Relaxed surfaces of YTeRh (F-43m)

Miller indices refer to the conventional cell with roughly a = 6.5 Å. A slab's termination, or an adsorbate's site, needn't be the most stable one. Unless it was free, the lattice is the bulk crystal's, which may come from another functional.

A (110) slab (7 Rh, 7 Te and 7 Y atoms), relaxed in r2SCAN+rVV10:
21
Lattice="4.579 0 0 0 6.4757 0 0 0 29.037" pbc="T T F"
Te 0 3.273 7.532
Y 0 0.012 7.708
Rh 2.289 1.56 7.881
Y 2.289 3.225 9.901
Rh 0 4.926 9.965
Te 2.289 6.436 9.953
Y 0 0.01 12.238
Rh 2.289 1.617 12.232
Te 0 3.235 12.222
Y 2.289 3.231 14.518
Rh 0 4.853 14.518
Te 2.289 6.467 14.518
Y 0 0.01 16.799
Rh 2.289 1.617 16.805
Te 0 3.235 16.815
Y 2.289 3.225 19.136
Rh 0 4.926 19.072
Te 2.289 6.436 19.084
Rh 2.289 1.56 21.156
Y 0 0.012 21.329
Te 0 3.273 21.505

A (100) slab (10 Rh, 10 Te and 10 Y atoms), relaxed in r2SCAN+rVV10:
30
Lattice="6.4757 0 0 0 6.4757 0 0 0 31.4892" pbc="T T F"
Rh 1.619 4.857 8.113
Te 3.297 0.059 9.221
Te 6.417 3.179 9.221
Y 3.236 3.239 9.303
Y 0.002 6.474 9.303
Rh 1.619 1.619 10.926
Rh 4.857 4.857 10.926
Te 6.473 0.002 12.513
Y 0.004 3.242 12.495
Te 3.24 3.235 12.513
Y 3.234 6.472 12.495
Rh 4.857 1.619 14.122
Rh 1.619 4.857 14.128
Y 0 0 15.745
Te 3.238 0 15.745
Te 0 3.238 15.745
Y 3.238 3.238 15.745
Rh 1.619 1.619 17.362
Rh 4.857 4.857 17.368
Y 3.234 0.004 18.995
Y 0.004 3.234 18.995
Te 3.24 3.24 18.976
Te 6.473 6.473 18.976
Rh 4.857 1.619 20.563
Rh 1.619 4.857 20.563
Y 0.002 0.002 22.186
Y 3.236 3.236 22.186
Te 6.417 3.297 22.268
Te 3.297 6.417 22.268
Rh 1.619 1.619 23.376

A (210) slab (20 Rh, 20 Te and 20 Y atoms), relaxed in r2SCAN+rVV10 with the first 26 atoms held:
60
Lattice="7.931 0 0 -2.6437 11.8229 0 0 0 29.78" pbc="T T F"
Rh 0 1.773 11.994
Rh 2.644 7.685 11.994
Y 5.287 1.182 12.718
Te 6.609 4.138 12.718
Y 0 7.094 12.718
Te 1.322 10.049 12.718
Rh 3.966 3.547 13.442
Rh -1.322 9.458 13.442
Te 0 0 14.166
Y 1.322 2.956 14.166
Te 2.644 5.911 14.166
Y 3.966 8.867 14.166
Rh 0 5.32 14.89
Rh 2.644 11.232 14.89
Te 3.966 1.773 15.614
Y 5.287 4.729 15.614
Te -1.322 7.685 15.614
Y 0 10.641 15.614
Rh 1.322 1.182 16.338
Rh 3.966 7.094 16.338
Y 6.609 0.591 17.062
Te 0 3.547 17.062
Y 1.322 6.503 17.062
Te 2.644 9.458 17.062
Rh 5.287 2.956 17.786
Rh 0 8.867 17.786
Rh 6.322 2.508 8.013
Te 5.24 4.932 8.23
Te -0.017 10.667 8.321
Y 3.959 1.822 8.466
Y -1.24 7.731 8.522
Rh 2.684 4.097 9.32
Rh 5.29 9.937 9.322
Te 6.62 0.527 9.729
Y -0.061 3.564 9.828
Te 1.324 6.5 9.774
Y 2.577 9.433 9.78
Rh 4.002 0.01 10.608
Rh -1.327 5.993 10.583
Y 3.966 5.287 11.242
Y -1.327 11.211 11.25
Te 2.603 2.337 11.282
Te 5.233 8.241 11.296
Y 2.632 2.339 18.54
Te 3.983 5.266 18.486
Y 5.261 8.261 18.53
Te -1.325 11.173 18.492
Rh 1.389 4.781 19.196
Rh 3.948 10.672 19.171
Te 5.254 1.151 20.045
Y 6.663 4.101 19.957
Te -0.02 7.09 20.01
Y 1.348 9.989 19.993
Rh 2.62 0.524 20.441
Rh 5.16 6.492 20.476
Y 0.036 0.017 21.312
Y 2.628 6.008 21.259
Te 1.524 3.044 21.534
Te 3.987 8.894 21.482
Rh 6.93 2.244 21.764

A (331) slab (20 Rh, 20 Te and 20 Y atoms), relaxed in r2SCAN+rVV10 with the first 26 atoms held:
60
Lattice="9.158 0 0 2.2895 9.9797 0 0 0 30.1562" pbc="T T F"
Te 4.579 4.202 12.107
Te 9.158 4.202 12.107
Rh 2.289 2.626 12.478
Rh 6.868 2.626 12.478
Y 4.579 1.05 12.85
Y 9.158 1.05 12.85
Te 2.289 7.879 13.592
Te 6.868 7.879 13.592
Rh 4.579 6.303 13.964
Rh 9.158 6.303 13.964
Y 2.289 4.727 14.335
Y 6.868 4.727 14.335
Te 2.289 1.576 15.078
Te 6.868 1.576 15.078
Rh 0 0 15.45
Rh 4.579 0 15.45
Y 4.579 8.404 15.821
Y 9.158 8.404 15.821
Te 4.579 5.252 16.564
Te 9.158 5.252 16.564
Rh 2.289 3.677 16.935
Rh 6.868 3.677 16.935
Y 4.579 2.101 17.307
Y 9.158 2.101 17.307
Te 2.289 8.929 18.049
Te 6.868 8.929 18.049
Te 4.58 3.025 7.54
Rh 2.447 1.477 8.304
Rh 6.713 1.477 8.301
Y 6.868 9.9 8.438
Y 2.291 9.977 8.458
Te 6.861 6.846 9.034
Te 2.299 6.878 9.023
Rh 4.576 5.211 9.636
Rh 9.162 5.323 9.731
Y 2.299 3.724 9.829
Y 6.858 3.716 9.832
Te 2.272 0.499 10.681
Te 6.887 0.506 10.681
Rh 2.293 8.992 10.976
Rh 6.865 8.985 11.027
Y 4.582 7.315 11.308
Y 9.156 7.337 11.328
Rh 4.584 7.414 18.405
Rh 9.153 7.42 18.408
Y 2.285 5.788 18.809
Y 6.873 5.789 18.816
Te 2.297 2.537 19.522
Te 6.861 2.545 19.522
Rh 4.579 1.055 19.808
Rh 9.157 1.076 19.816
Y 4.619 9.375 20.414
Y 9.119 9.386 20.415
Rh 2.241 4.581 21.146
Te 4.565 6.289 21.097
Te 9.171 6.317 21.104
Rh 6.919 4.59 21.153
Y 9.158 3.157 21.646
Y 4.58 3.148 21.667
Te 4.576 0.195 22.484
